Relaxed surfaces of MgHf5N6 (C2/m)

Miller indices refer to the conventional cell with roughly a = 5.5 Å, b = 9.6 Å, c = 5.5 Å, beta = 109.5°. A slab's termination, or an adsorbate's site, needn't be the most stable one. Unless it was free, the lattice is the bulk crystal's, which may come from another functional.

A (10-1) slab (20 Hf, 4 Mg and 24 N atoms), relaxed in r2SCAN:
48
Lattice="6.3541 0 0 0 9.5485 0 0 0 21.833" pbc="T T F"
N 3.178 0 7.434
N 6.352 0 7.489
N 0.027 3.181 7.547
N 0.027 6.367 7.547
Hf 1.591 1.569 7.65
Hf 4.766 1.58 7.643
N 3.149 3.183 7.556
Hf 1.587 4.774 7.649
Mg 4.76 4.774 7.559
N 3.149 6.365 7.556
Hf 1.591 7.979 7.65
Hf 4.766 7.968 7.643
N 1.561 1.568 9.721
N 4.803 1.557 9.716
N 4.77 4.774 9.735
N 1.561 7.981 9.721
N 4.803 7.992 9.716
Mg 0.007 0 9.797
Hf 3.191 0 9.8
Hf 6.316 3.202 9.847
N 1.583 4.774 9.764
Hf 6.316 6.347 9.847
Hf 3.207 3.212 9.871
Hf 3.207 6.337 9.871
Hf 1.625 1.572 11.986
Hf 4.734 1.563 11.962
Mg 1.58 4.774 12.036
Hf 4.75 4.774 12.033
Hf 1.625 7.976 11.986
Hf 4.734 7.986 11.962
N 0.004 0 12.069
N 3.171 0 12.098
N 0.026 3.206 12.112
N 3.138 3.218 12.117
N 0.026 6.342 12.112
N 3.138 6.331 12.117
Hf 0 0 14.184
Hf 3.175 3.194 14.19
Hf 6.35 3.205 14.183
Hf 6.35 6.343 14.183
Hf 3.175 6.354 14.19
Mg 3.18 0 14.274
N 1.56 1.593 14.286
N 4.792 1.591 14.277
N 1.589 4.774 14.344
N 1.56 7.956 14.286
N 4.792 7.957 14.277
N 4.763 4.774 14.399

A (10-1) slab with H added as an adsorbate (1 H, 20 Hf, 4 Mg and 24 N atoms), relaxed in r2SCAN with the first 24 atoms held:
49
Lattice="6.3541 0 0 0 9.5485 0 0 0 21.833" pbc="T T F"
N 3.178 0 6.184
N 6.352 0 6.239
N 0.027 3.181 6.297
N 3.149 3.183 6.306
Mg 4.76 4.774 6.309
N 0.027 6.367 6.297
N 3.149 6.365 6.306
Hf 1.591 1.569 6.4
Hf 4.766 1.58 6.393
Hf 1.587 4.774 6.399
Hf 1.591 7.979 6.4
Hf 4.766 7.968 6.393
Mg 0.007 0 8.547
N 1.561 1.568 8.471
N 4.803 1.557 8.466
N 1.583 4.774 8.514
N 4.77 4.774 8.485
N 1.561 7.981 8.471
N 4.803 7.992 8.466
Hf 3.191 0 8.55
Hf 3.207 3.212 8.621
Hf 6.316 3.202 8.597
Hf 3.207 6.337 8.621
Hf 6.316 6.347 8.597
Hf 1.598 1.547 10.746
Hf 4.755 1.538 10.723
Hf 1.598 8.001 10.746
Hf 4.755 8.01 10.723
N 0.006 0 10.8
Mg 1.581 4.774 10.793
Hf 4.754 4.774 10.773
N 3.169 0 10.862
N 0.024 3.203 10.868
N 3.14 3.203 10.878
N 0.024 6.346 10.868
N 3.14 6.345 10.878
Hf 3.173 3.189 12.94
Hf 6.35 3.2 12.94
Hf 6.35 6.349 12.94
Hf 3.173 6.36 12.94
N 1.564 1.608 13.009
N 4.785 1.607 13.001
N 1.564 7.94 13.009
N 4.785 7.941 13.001
Mg 3.178 0 13.056
N 1.588 4.774 13.091
N 4.76 4.774 13.131
Hf 6.35 0 13.203
H 6.35 0 15.096

A (10-1) slab with H added as an adsorbate (1 H, 20 Hf, 4 Mg and 24 N atoms), relaxed in r2SCAN with the first 24 atoms held:
49
Lattice="6.3541 0 0 0 9.5485 0 0 0 21.833" pbc="T T F"
N 3.178 0 6.184
N 6.352 0 6.239
N 0.027 3.181 6.297
N 3.149 3.183 6.306
Mg 4.76 4.774 6.309
N 0.027 6.367 6.297
N 3.149 6.365 6.306
Hf 1.591 1.569 6.4
Hf 4.766 1.58 6.393
Hf 1.587 4.774 6.399
Hf 1.591 7.979 6.4
Hf 4.766 7.968 6.393
Mg 0.007 0 8.547
N 1.561 1.568 8.471
N 4.803 1.557 8.466
N 1.583 4.774 8.514
N 4.77 4.774 8.485
N 1.561 7.981 8.471
N 4.803 7.992 8.466
Hf 3.191 0 8.55
Hf 3.207 3.212 8.621
Hf 6.316 3.202 8.597
Hf 3.207 6.337 8.621
Hf 6.316 6.347 8.597
Hf 1.64 1.596 10.745
Hf 4.724 1.572 10.724
Hf 1.625 7.97 10.731
Hf 4.73 7.979 10.709
N 0.007 0.002 10.842
Hf 4.728 4.745 10.779
Mg 1.596 4.751 10.821
N 3.166 -0.001 10.855
N 0.017 3.203 10.877
N 3.147 3.198 10.884
N 0.013 6.338 10.867
N 3.142 6.329 10.889
Hf 6.352 6.342 12.928
Hf 6.352 9.543 12.94
N 1.544 1.576 13.008
N 4.804 1.582 12.997
Hf 0.003 3.196 12.953
Hf 3.165 6.351 12.958
N 1.56 7.943 13.031
N 4.787 7.943 13.021
Mg 3.178 9.544 13.041
N 1.577 4.777 13.072
N 4.768 4.771 13.099
Hf 3.175 3.166 13.179
H 3.167 3.118 15.089
